Relaxed structures from a DFT study of the etch step (*O)2SiF2 + FNO(g) → (*O)SiF3 + *ONO (FNO breaking the Si-O back bond) on α-quartz SiO2(0001) with 9.7 F per nm²

They can include metastable forms, forms that only their symmetry keeps from distorting, and reference structures, such as a clean host or a free molecule. Many lattices were held, and may come from another functional. Learned potentials proposed many of the starting structures, and made any amorphous part.

A slab (15 F, 14 H, 1 N, 71 O and 35 Si atoms), relaxed in r2SCAN+rVV10 with the first 56 atoms held:
136
Lattice="12.8783 0 0 -6.4392 11.153 0 0 0 25" pbc="T T F"
O 4.898 0.035 6
H 0.004 0.703 6.009
O 0.299 1.628 6
H 8.283 2.296 6.009
O 8.578 3.221 6
H 3.683 3.89 6.009
O 3.978 4.815 6
H -0.916 5.483 6.009
O -0.621 6.408 6
H 7.363 7.076 6.009
O 7.658 8.001 6
H 2.764 8.669 6.009
O 3.058 9.595 6
H -1.836 10.263 6.009
H 6.634 0.006 6.192
H 2.035 1.599 6.192
H 10.314 3.192 6.192
H 5.714 4.786 6.192
H 1.115 6.379 6.192
H -3.484 7.972 6.192
H 4.794 9.565 6.192
O 7.541 0.274 6.441
O 2.942 1.867 6.441
O -1.658 3.46 6.441
O 6.621 5.053 6.441
O 2.022 6.647 6.441
O -2.578 8.24 6.441
O 5.701 9.833 6.441
Si 4.106 0.968 7.098
Si -0.493 2.562 7.098
Si 7.786 4.155 7.098
Si 3.187 5.748 7.098
Si -1.413 7.341 7.098
Si 6.866 8.935 7.098
Si 2.267 10.528 7.098
O 9.677 0.513 7.697
O 5.077 2.107 7.697
O 0.478 3.7 7.697
O 8.757 5.293 7.697
O 4.157 6.887 7.697
O -0.442 8.48 7.697
O -5.042 10.073 7.697
O -0.869 1.538 8.291
O 7.41 3.131 8.291
O 2.81 4.724 8.291
O -1.789 6.317 8.291
O 6.49 7.911 8.291
O 1.891 9.504 8.291
O -2.709 11.097 8.291
Si 10.744 0.739 8.89
Si 6.144 2.333 8.89
Si 1.545 3.926 8.89
Si -3.054 5.519 8.89
Si 5.225 7.113 8.89
Si 0.625 8.706 8.89
Si -3.974 10.299 8.89
O 6.589 0.905 9.496
O 10.331 4.108 9.474
O 5.731 5.698 9.466
O 1.131 7.297 9.483
O -3.442 8.893 9.471
O 4.824 10.485 9.489
O 2.029 2.531 9.556
O 10.048 1.582 10.085
O 5.461 3.173 10.088
O 0.826 4.766 10.07
O 9.147 6.376 10.094
O 4.506 7.939 10.073
O -0.116 9.52 10.073
O -4.659 11.14 10.095
Si 1.728 1.464 10.745
Si 10.01 3.081 10.679
Si 5.407 4.673 10.671
Si 0.798 6.257 10.672
Si -3.758 7.883 10.693
Si 4.462 9.436 10.668
Si -0.193 11.009 10.679
O 2.972 9.738 11.207
O 4.794 0.092 11.343
O 8.546 3.373 11.29
O 3.938 4.925 11.278
O -0.657 6.526 11.308
O 7.668 8.22 11.301
O 0.259 1.702 11.383
O -1.77 3.29 11.849
O 6.5 4.91 11.837
O 1.897 6.437 11.839
O 7.334 0.034 11.851
O 2.811 1.634 11.944
O -2.66 8.083 11.867
O 5.497 9.57 11.893
Si 2.248 10.534 12.409
Si 4.152 0.972 12.545
Si -0.505 2.554 12.524
Si 7.827 4.24 12.45
Si 3.199 5.732 12.467
Si -1.359 7.373 12.492
Si 6.87 8.951 12.504
O 9.6 0.594 12.955
O 5.195 2.131 13.005
O 8.808 5.389 13.017
O 4.156 6.869 13.085
O -0.328 8.464 13.101
O 0.487 3.652 13.165
O -5.197 10.157 13.222
O 2.834 4.698 13.649
O 6.522 7.829 13.62
O 1.998 9.506 13.629
O 11.859 1.606 13.732
O 7.461 3.281 13.693
O -1.757 6.394 13.71
O 3.89 0.067 13.859
Si 10.546 0.833 14.225
Si 6.315 2.275 14.161
Si -3.026 5.571 14.23
Si 5.291 7.012 14.217
Si 0.866 8.525 14.184
Si 1.641 3.838 14.271
F 7.002 0.886 14.45
F 1.464 7.096 14.461
F 2.235 2.451 14.725
F 10.36 4.174 14.742
F 5.795 5.591 14.673
N -5.77 10.288 14.793
F 4.528 10.596 14.836
O 0.723 0.208 15.125
F -2.408 9.002 15.141
Si -2.421 10.562 15.306
F 9.801 1.608 15.359
F 9.154 6.303 15.425
F 5.64 2.757 15.487
F 4.691 7.723 15.477
F 1.042 4.51 15.55
F 0.354 9.028 15.572
F -1.161 11.064 16.076
F -3.614 10.911 16.258

A slab (15 F, 14 H, 1 N, 71 O and 35 Si atoms), relaxed in r2SCAN+rVV10 with the first 56 atoms held:
136
Lattice="12.8783 0 0 -6.4392 11.153 0 0 0 25" pbc="T T F"
O 4.898 0.035 6
H 0.004 0.703 6.009
O 0.299 1.628 6
H 8.283 2.296 6.009
O 8.578 3.222 6
H 3.683 3.89 6.009
O 3.978 4.815 6
H -0.916 5.483 6.009
O -0.621 6.408 6
H 7.363 7.076 6.009
O 7.658 8.001 6
H 2.764 8.669 6.009
O 3.058 9.595 6
H -1.836 10.263 6.009
H 6.634 0.006 6.192
H 2.035 1.599 6.192
H 10.314 3.192 6.192
H 5.714 4.786 6.192
H 1.115 6.379 6.192
H -3.484 7.972 6.192
H 4.794 9.565 6.192
O 7.541 0.274 6.441
O 2.942 1.867 6.441
O -1.658 3.46 6.441
O 6.621 5.054 6.441
O 2.022 6.647 6.441
O -2.578 8.24 6.441
O 5.701 9.833 6.441
Si 4.106 0.968 7.098
Si -0.493 2.562 7.098
Si 7.786 4.155 7.098
Si 3.186 5.748 7.098
Si -1.413 7.342 7.098
Si 6.866 8.935 7.098
Si 2.267 10.528 7.098
O 9.677 0.514 7.697
O 5.077 2.107 7.697
O 0.478 3.7 7.697
O 8.757 5.293 7.697
O 4.157 6.887 7.697
O -0.442 8.48 7.697
O -5.042 10.073 7.697
O -0.869 1.538 8.291
O 7.41 3.131 8.291
O 2.81 4.724 8.291
O -1.789 6.317 8.291
O 6.49 7.911 8.291
O 1.891 9.504 8.291
O -2.709 11.097 8.291
Si 10.744 0.739 8.89
Si 6.144 2.333 8.89
Si 1.545 3.926 8.89
Si -3.054 5.519 8.89
Si 5.224 7.113 8.89
Si 0.625 8.706 8.89
Si -3.974 10.299 8.89
O 6.632 0.92 9.494
O 2.059 2.532 9.531
O 10.343 4.112 9.482
O 5.716 5.698 9.479
O 1.106 7.29 9.494
O -3.448 8.888 9.467
O 4.811 10.486 9.502
O 10.035 1.575 10.078
O 5.441 3.17 10.084
O 0.803 4.754 10.064
O 9.125 6.367 10.083
O 4.52 7.944 10.084
O -0.081 9.542 10.083
O -4.651 11.14 10.098
Si 1.75 1.477 10.722
Si 9.998 3.073 10.671
Si 5.377 4.666 10.677
Si 0.738 6.243 10.669
Si -3.789 7.872 10.675
Si 4.462 9.439 10.685
Si -0.14 11.036 10.691
O 8.523 3.373 11.249
O 4.844 0.151 11.326
O 0.274 1.732 11.328
O 3.904 4.931 11.279
O -0.73 6.51 11.278
O 7.626 8.209 11.257
O 2.985 9.708 11.269
O 7.393 0.075 11.866
O 2.824 1.642 11.924
O -1.801 3.241 11.861
O 6.469 4.883 11.85
O 1.804 6.4 11.869
O -2.729 8.061 11.878
O 5.524 9.601 11.896
Si 7.81 4.21 12.433
Si -0.495 2.541 12.498
Si 3.125 5.708 12.466
Si -1.417 7.354 12.479
Si 6.81 8.836 12.495
Si 2.268 10.524 12.467
Si 4.156 0.967 12.551
O 8.801 5.349 13.008
O 9.688 0.506 13.061
O 5.158 2.133 13.096
O 0.451 3.686 13.126
O 4.026 6.878 13.097
O -0.396 8.466 13.051
O -5.215 9.871 13.403
O 6.439 7.633 13.503
O -0.881 1.534 13.698
O 7.481 3.221 13.658
O 2.794 4.677 13.659
O -1.788 6.38 13.714
O 1.916 9.51 13.673
O -2.585 11.106 13.798
Si 10.774 0.658 14.237
Si 6.302 2.302 14.223
Si -3.004 5.462 14.206
Si 5.189 6.929 14.204
Si 0.709 8.611 14.211
Si 1.58 3.831 14.264
F 6.957 0.909 14.595
F 10.433 4.044 14.601
F 5.637 5.487 14.643
F 1.262 7.204 14.644
F 2.138 2.43 14.709
F 4.885 10.4 14.673
Si -4.766 9.686 14.941
F -3.449 8.835 15.023
N 4.474 0.511 15.212
F 10.119 1.306 15.5
F 5.748 2.927 15.547
F 0.974 4.51 15.536
F 9.189 6.056 15.481
F 4.653 7.662 15.474
F 0.065 9.264 15.483
F -4.649 11.081 15.639
F 7.064 8.905 15.809
O -2.087 10.917 16.047
